Relaxed structures: I-42m Ag2ZnSnS4(001) on Pm-3m LaAlO3(100)

2 cells of Ag2ZnSnS4(001) on 4 of LaAlO3(100), with [110] along [010]; the film is strained by −2.1% and −2.1% in the plane and +2.5% along its normal. The learned potential PET-MAD placed the film on the substrate, for up to three pairs of terminations. DFT then relaxed up to 6 Å on each side of the interface, with the rest of the substrate held and the rest of the film rigid, and the same atoms of each slab alone.

The interface (16 Ag, 20 Al, 20 La, 60 O, 32 S, 8 Sn and 8 Zn atoms), relaxed in r2SCAN+rVV10:
164
Lattice="7.5497 0 0 0 7.5497 0 0 0 56" pbc="T T F"
O 5.663 3.775 6.508
O 1.887 1.883 7.813
La 3.934 3.773 7.801
La 7.397 3.777 7.799
O 1.878 5.673 7.814
O 5.656 1.515 7.962
O 5.662 6.032 7.963
La 3.807 -0.001 8.081
La 7.521 7.549 8.081
O 5.663 3.773 9.593
Al 1.887 1.929 9.744
Al 1.886 5.62 9.745
O 1.889 0 9.779
O 0 1.873 9.794
O 3.774 1.874 9.797
Al 5.662 1.863 9.823
O 0 5.674 9.799
O 3.774 5.673 9.795
Al 5.662 5.685 9.823
O 1.887 3.775 9.879
O 5.662 7.548 10.085
La 0.033 0.003 11.717
La 3.739 0.002 11.716
O 1.886 1.855 11.693
O 5.664 2.01 11.695
La 0.015 3.777 11.686
La 3.756 3.777 11.685
O 5.661 5.537 11.694
O 1.888 5.694 11.693
O 1.887 0 13.582
O 5.662 0 13.582
O 0 1.887 13.582
Al 1.887 1.887 13.582
O 3.775 1.887 13.582
Al 5.662 1.887 13.582
O 1.887 3.775 13.582
O 5.662 3.775 13.582
O 0 5.662 13.582
Al 1.887 5.662 13.582
O 3.775 5.662 13.582
Al 5.662 5.662 13.582
La 0 0 15.469
La 3.775 0 15.469
O 1.887 1.887 15.469
O 5.662 1.887 15.469
La 0 3.775 15.469
La 3.775 3.775 15.469
O 1.887 5.662 15.469
O 5.662 5.662 15.469
O 1.887 0 17.357
O 5.662 0 17.357
O 0 1.887 17.357
Al 1.887 1.887 17.357
O 3.775 1.887 17.357
Al 5.662 1.887 17.357
O 1.887 3.775 17.357
O 5.662 3.775 17.357
O 0 5.662 17.357
Al 1.887 5.662 17.357
O 3.775 5.662 17.357
Al 5.662 5.662 17.357
La 0 0 19.244
La 3.775 0 19.244
O 1.887 1.887 19.244
O 5.662 1.887 19.244
La 0 3.775 19.244
La 3.775 3.775 19.244
O 1.887 5.662 19.244
O 5.662 5.662 19.244
O 5.644 3.775 21.014
O 1.872 0.001 21.092
O 0 1.889 21.14
Al 1.886 1.878 21.117
O 3.775 1.859 21.142
Al 5.663 1.917 21.146
Al 5.663 5.633 21.146
O 0 5.662 21.142
Al 1.886 5.672 21.117
O 3.775 5.692 21.139
O 1.897 3.775 21.155
O 5.674 0 21.271
La 0.062 0.002 23.025
O 1.893 1.83 23.017
La 0.064 3.775 23.045
La 3.717 3.777 23.004
O 1.899 5.721 23.016
La 3.697 7.548 23.043
O 5.668 2.152 23.067
O 5.663 5.397 23.066
O 5.634 0.001 24.613
O 1.883 3.777 24.756
O 1.883 0.004 24.857
Al 5.655 1.712 24.853
Al 1.891 1.921 24.9
O 7.469 1.959 24.911
O 3.865 2.055 24.911
O 3.869 5.507 24.916
Al 1.869 5.631 24.899
O 7.476 5.603 24.895
Al 5.667 5.838 24.851
Ag 0.103 0.035 26.64
Ag 3.848 3.795 26.611
S 5.755 1.884 27.47
S 1.858 1.965 27.519
S 1.97 5.687 27.513
S 5.626 5.653 27.472
Zn 0.027 1.822 28.948
Sn 3.808 1.758 28.916
Sn 0.022 5.527 28.917
Zn 3.803 5.594 28.944
S 0.018 3.63 30.397
S 3.807 3.727 30.354
S 3.802 7.405 30.391
S 0.018 7.5 30.351
Ag 1.913 3.706 32.058
Ag 5.688 3.705 32.059
Ag 1.913 7.48 32.059
Ag 5.688 7.481 32.058
S 1.959 1.815 33.742
S 5.622 1.822 33.74
S 1.847 5.596 33.74
S 5.734 5.59 33.742
Sn 0.015 1.821 35.173
Zn 3.791 1.819 35.169
Zn 0.016 5.594 35.169
Sn 3.79 5.596 35.173
S 3.796 3.649 36.6
S 0.029 3.766 36.601
S 0.021 7.424 36.6
S 3.804 7.541 36.601
Ag 1.913 3.705 38.284
Ag 5.688 3.706 38.284
Ag 1.913 7.481 38.284
Ag 5.688 7.48 38.284
S 1.847 1.822 39.966
S 5.734 1.815 39.968
S 1.959 5.59 39.968
S 5.622 5.596 39.966
Zn 0.016 1.819 41.395
Sn 3.79 1.821 41.399
Sn 0.015 5.596 41.399
Zn 3.791 5.594 41.395
S 0.021 3.649 42.826
S 3.804 3.766 42.827
S 3.796 7.424 42.826
S 0.029 7.541 42.827
Ag 1.913 3.706 44.51
Ag 5.688 3.705 44.51
Ag 1.913 7.48 44.51
Ag 5.688 7.481 44.51
S 1.98 1.845 46.193
S 5.612 1.797 46.191
S 1.837 5.571 46.191
S 5.755 5.619 46.193
Sn 0.022 1.817 47.605
Sn 3.797 5.592 47.605
Zn 3.797 1.817 47.676
Zn 0.022 5.592 47.676
S 4.154 3.682 49.088
S 7.212 3.726 49.084
S 0.38 7.456 49.088
S 3.437 7.501 49.084
Ag 1.908 3.707 49.551
Ag 5.683 7.482 49.551

The strained slab of I-42m Ag2ZnSnS4(001) alone (16 Ag, 32 S, 8 Sn and 8 Zn atoms), relaxed in r2SCAN+rVV10:
64
Lattice="7.5497 0 0 0 7.5497 0 0 0 35.84" pbc="T T F"
Ag 5.689 3.714 6.611
Ag 1.916 7.489 6.612
S 5.714 1.469 7.117
S 1.896 2.185 7.118
S 1.94 5.244 7.118
S 5.671 5.959 7.118
Zn 0.03 1.826 8.526
Zn 3.805 5.6 8.526
Sn 3.805 1.825 8.597
Sn 0.03 5.6 8.597
S 0.058 0.011 10.009
S 0.008 3.639 10.009
S 3.833 3.786 10.009
S 3.783 7.414 10.009
Ag 1.923 3.7 11.694
Ag 5.698 3.7 11.695
Ag 1.923 7.475 11.695
Ag 5.698 7.475 11.694
S 1.969 1.809 13.378
S 5.632 1.816 13.377
S 1.857 5.591 13.377
S 5.744 5.584 13.378
Sn 0.025 1.815 14.809
Zn 3.801 1.813 14.805
Zn 0.026 5.588 14.805
Sn 3.8 5.59 14.809
S 3.806 3.643 16.237
S 0.04 3.761 16.237
S 0.031 7.418 16.237
S 3.814 7.535 16.237
Ag 1.923 3.7 17.921
Ag 5.698 3.7 17.92
Ag 1.923 7.475 17.92
Ag 5.698 7.475 17.921
S 1.857 1.816 19.603
S 5.744 1.809 19.604
S 1.969 5.584 19.604
S 5.632 5.591 19.603
Zn 0.026 1.813 21.031
Sn 3.8 1.815 21.035
Sn 0.025 5.59 21.035
Zn 3.801 5.588 21.031
S 0.031 3.643 22.463
S 3.814 3.761 22.463
S 3.806 7.418 22.463
S 0.04 7.535 22.463
Ag 1.923 3.7 24.146
Ag 5.698 3.7 24.147
Ag 1.923 7.475 24.147
Ag 5.698 7.475 24.146
S 1.991 1.839 25.829
S 5.622 1.791 25.827
S 1.847 5.566 25.827
S 5.766 5.614 25.829
Sn 0.033 1.812 27.242
Sn 3.807 5.586 27.242
Zn 3.807 1.811 27.312
Zn 0.032 5.586 27.312
S 4.165 3.676 28.725
S 7.222 3.72 28.721
S 0.39 7.451 28.725
S 3.447 7.495 28.721
Ag 1.919 3.702 29.188
Ag 5.693 7.476 29.188

The interface (16 Ag, 20 Al, 20 La, 60 O, 32 S, 8 Sn and 8 Zn atoms), relaxed in r2SCAN+rVV10:
164
Lattice="7.5497 0 0 0 7.5497 0 0 0 56" pbc="T T F"
Al 5.663 1.917 6.91
O 0.111 2.016 6.857
O 3.663 2.019 6.855
O 0.109 5.532 6.856
O 3.662 5.53 6.856
Al 5.663 5.633 6.911
O 5.662 7.549 6.868
Al 1.887 1.713 7.016
O 5.663 3.774 6.957
Al 1.886 5.838 7.017
O 1.888 0 7.146
La 3.849 0.001 8.737
La 7.475 0.002 8.737
La 3.841 3.777 8.731
La 7.483 3.776 8.732
O 5.661 1.831 8.753
O 1.887 2.134 8.76
O 1.887 5.41 8.759
O 5.661 5.715 8.753
O 1.886 7.548 10.526
Al 1.888 1.913 10.643
O 3.782 1.868 10.641
O 7.543 1.874 10.641
O 5.661 3.774 10.611
Al 1.888 5.634 10.643
O 3.781 5.678 10.64
O 7.543 5.672 10.641
Al 5.662 1.879 10.662
Al 5.662 5.668 10.661
O 5.666 7.549 10.671
O 1.892 3.774 10.777
La 0 0 12.524
La 3.775 0 12.524
O 1.887 1.887 12.524
O 5.662 1.887 12.524
La 0 3.775 12.524
La 3.775 3.775 12.524
O 1.887 5.662 12.524
O 5.662 5.662 12.524
O 1.887 0 14.411
O 5.662 0 14.411
O 0 1.887 14.411
Al 1.887 1.887 14.411
O 3.775 1.887 14.411
Al 5.662 1.887 14.411
O 1.887 3.775 14.411
O 5.662 3.775 14.411
O 0 5.662 14.411
Al 1.887 5.662 14.411
O 3.775 5.662 14.411
Al 5.662 5.662 14.411
La 0 0 16.299
La 3.775 0 16.299
O 1.887 1.887 16.299
O 5.662 1.887 16.299
La 0 3.775 16.299
La 3.775 3.775 16.299
O 1.887 5.662 16.299
O 5.662 5.662 16.299
O 1.887 0 18.186
O 5.662 0 18.186
O 0 1.887 18.186
Al 1.887 1.887 18.186
O 3.775 1.887 18.186
Al 5.662 1.887 18.186
O 1.887 3.775 18.186
O 5.662 3.775 18.186
O 0 5.662 18.186
Al 1.887 5.662 18.186
O 3.775 5.662 18.186
Al 5.662 5.662 18.186
La 3.794 0.002 20.063
La 7.528 0.003 20.06
O 5.663 1.848 20.089
O 1.89 2.006 20.075
La 3.775 3.772 20.083
La 7.548 3.772 20.084
O 1.886 5.54 20.085
O 5.667 5.701 20.081
O 1.865 7.549 21.681
O 5.635 3.782 21.904
O 0.004 1.904 21.981
Al 1.89 1.86 21.951
O 3.773 1.851 21.981
Al 5.664 1.914 22.026
Al 5.667 5.635 21.989
O 7.543 5.638 22.006
Al 1.889 5.686 21.971
O 3.787 5.691 21.988
O 5.689 7.537 22.029
O 1.917 3.77 22.154
O 1.874 1.487 23.814
O 1.894 6.05 23.817
La 0.038 7.543 23.765
La 3.749 7.545 23.764
O 5.661 1.939 23.931
La 0.08 3.748 23.93
La 3.741 3.783 23.922
O 5.643 5.613 23.986
O 1.901 3.756 25.153
Ag 2.16 1.888 26.238
Ag 5.811 5.787 26.26
S 3.667 0.054 27.025
S 7.377 0.2 27.006
S 7.516 3.882 27.164
S 3.897 3.993 27.16
Zn 1.926 3.876 28.422
Zn 5.527 0.161 28.493
Sn 1.734 7.548 28.546
Sn 5.698 3.86 28.719
S 1.834 2.003 29.913
S 1.827 5.629 29.983
S 5.61 5.909 30.021
S 5.597 1.867 30.056
Ag 3.719 1.983 31.684
Ag 7.494 1.984 31.683
Ag 3.719 5.758 31.683
Ag 7.494 5.758 31.684
S 3.653 0.099 33.366
S 7.54 0.092 33.367
S 3.765 3.867 33.367
S 7.428 3.874 33.366
Zn 1.823 0.097 34.795
Sn 5.596 0.098 34.798
Sn 1.821 3.873 34.798
Zn 5.597 3.872 34.795
S 1.828 1.927 36.226
S 5.611 2.044 36.227
S 5.602 5.701 36.226
S 1.836 5.819 36.227
Ag 3.719 1.984 37.909
Ag 7.494 1.983 37.91
Ag 3.719 5.758 37.91
Ag 7.494 5.758 37.909
S 3.765 0.092 39.593
S 7.428 0.099 39.592
S 3.653 3.874 39.592
S 7.54 3.867 39.593
Sn 1.821 0.098 41.024
Zn 5.597 0.097 41.02
Zn 1.823 3.872 41.02
Sn 5.596 3.873 41.024
S 5.602 1.927 42.452
S 1.836 2.044 42.453
S 1.828 5.701 42.452
S 5.611 5.819 42.453
Ag 3.719 1.983 44.136
Ag 7.494 1.984 44.135
Ag 3.719 5.758 44.135
Ag 7.494 5.758 44.136
S 0.012 0.122 45.819
S 3.643 0.074 45.817
S 7.418 3.849 45.817
S 3.787 3.897 45.819
Sn 5.604 0.095 47.231
Sn 1.829 3.87 47.231
Zn 1.829 0.094 47.301
Zn 5.603 3.869 47.301
S 2.186 1.959 48.714
S 5.243 2.004 48.71
S 5.961 5.734 48.714
S 1.469 5.778 48.71
Ag 7.49 1.985 49.177
Ag 3.715 5.76 49.177

The interface (16 Ag, 20 Al, 20 La, 60 O, 32 S, 8 Sn and 8 Zn atoms), relaxed in r2SCAN+rVV10:
164
Lattice="7.5497 0 0 0 7.5497 0 0 0 57.6" pbc="T T F"
O 5.934 1.886 6.961
O 5.935 5.662 6.961
La 7.214 0.001 7.172
La 7.213 3.775 7.172
O 1.81 0 8.652
O 1.813 3.774 8.654
O 0.097 1.887 8.807
Al 5.506 1.888 8.804
O 0.097 5.66 8.806
Al 5.505 5.664 8.804
O 5.719 0 8.945
O 5.716 3.775 8.944
Al 1.943 1.887 8.99
O 3.734 1.888 9.046
Al 1.943 5.662 8.99
O 3.733 5.665 9.044
La 3.81 0.002 10.736
La 3.811 3.779 10.734
La 7.515 0.005 10.77
O 1.842 1.884 10.791
O 5.708 1.887 10.757
La 7.513 3.778 10.77
O 1.843 5.661 10.791
O 5.706 5.66 10.758
O 1.887 0 12.656
O 5.662 0 12.656
O 0 1.887 12.656
Al 1.887 1.887 12.656
O 3.775 1.887 12.656
Al 5.662 1.887 12.656
O 1.887 3.775 12.656
O 5.662 3.775 12.656
O 0 5.662 12.656
Al 1.887 5.662 12.656
O 3.775 5.662 12.656
Al 5.662 5.662 12.656
La 0 0 14.543
La 3.775 0 14.543
O 1.887 1.887 14.543
O 5.662 1.887 14.543
La 0 3.775 14.543
La 3.775 3.775 14.543
O 1.887 5.662 14.543
O 5.662 5.662 14.543
O 1.887 0 16.43
O 5.662 0 16.43
O 0 1.887 16.43
Al 1.887 1.887 16.43
O 3.775 1.887 16.43
Al 5.662 1.887 16.43
O 1.887 3.775 16.43
O 5.662 3.775 16.43
O 0 5.662 16.43
Al 1.887 5.662 16.43
O 3.775 5.662 16.43
Al 5.662 5.662 16.43
La 0 0 18.318
La 3.775 0 18.318
O 1.887 1.887 18.318
O 5.662 1.887 18.318
La 0 3.775 18.318
La 3.775 3.775 18.318
O 1.887 5.662 18.318
O 5.662 5.662 18.318
O 0.004 1.874 20.22
Al 1.884 1.886 20.21
O 3.77 1.898 20.189
Al 5.665 1.887 20.196
O 1.872 3.774 20.225
O 5.677 3.774 20.2
O 0.002 5.673 20.235
Al 1.886 5.662 20.209
O 3.768 5.65 20.178
Al 5.66 5.661 20.2
O 1.895 7.549 20.218
O 5.651 7.549 20.209
La 0.032 0.002 22.139
La 3.744 0.007 22.076
O 1.94 1.88 22.119
O 5.615 1.894 22.073
La 0.024 3.769 22.129
La 3.74 3.766 22.08
O 1.954 5.668 22.116
O 5.581 5.653 22.082
O 7.503 1.894 23.838
O 7.503 5.648 23.829
O 1.933 0 23.92
Al 5.719 1.88 23.876
O 1.959 3.772 23.908
Al 5.704 5.664 23.882
Al 1.748 5.644 24.026
Al 1.73 1.905 24.069
O 3.889 1.882 24.08
O 3.851 5.66 24.133
O 5.577 3.777 24.198
O 5.578 7.542 24.172
La 3.446 0.02 25.679
La 3.539 3.747 25.714
O 2.161 1.917 25.892
O 2.04 5.629 25.885
Ag 0.473 4.865 27.051
S 6.318 4.168 28.54
Ag 4.805 0.248 28.612
S 7.087 0.291 28.569
S 2.674 3.851 28.741
S 2.511 0.182 28.778
Sn 6.805 2.273 30.005
Zn 6.601 5.958 30.016
Zn 2.925 2.083 30.175
Sn 2.741 5.742 30.178
S 4.851 2.117 31.482
S 4.752 5.913 31.518
S 1.08 2.139 31.585
S 0.777 5.879 31.571
Ag 0.955 0.238 33.223
Ag 4.729 0.238 33.224
Ag 0.954 4.012 33.224
Ag 4.729 4.013 33.223
S 2.845 0.172 34.906
S 6.613 0.284 34.907
S 6.62 3.946 34.906
S 2.838 4.059 34.907
Sn 2.844 2.115 36.338
Zn 6.618 2.116 36.335
Zn 2.843 5.891 36.335
Sn 6.619 5.889 36.338
S 0.898 2.121 37.766
S 4.79 2.129 37.767
S 1.015 5.904 37.767
S 4.673 5.896 37.766
Ag 4.729 0.238 39.449
Ag 0.955 4.013 39.449
Ag 0.954 0.238 39.45
Ag 4.729 4.012 39.45
S 6.62 0.172 41.132
S 2.838 0.284 41.133
S 2.845 3.946 41.132
S 6.613 4.059 41.133
Zn 2.843 2.116 42.56
Sn 6.619 2.115 42.564
Sn 2.844 5.889 42.564
Zn 6.618 5.891 42.56
S 1.015 2.129 43.992
S 4.673 2.121 43.992
S 0.898 5.896 43.992
S 4.79 5.904 43.992
Ag 0.955 0.238 45.675
Ag 4.729 0.238 45.676
Ag 0.954 4.012 45.676
Ag 4.729 4.013 45.675
S 2.82 0.162 47.356
S 6.643 0.305 47.359
S 6.595 3.936 47.356
S 2.868 4.08 47.359
Sn 2.841 2.122 48.771
Zn 6.615 2.122 48.841
Zn 2.84 5.897 48.841
Sn 6.616 5.897 48.771
S 4.75 1.762 50.25
S 0.93 2.479 50.254
S 0.975 5.537 50.25
S 4.705 6.254 50.254
Ag 0.956 0.233 50.717
Ag 4.731 4.008 50.717
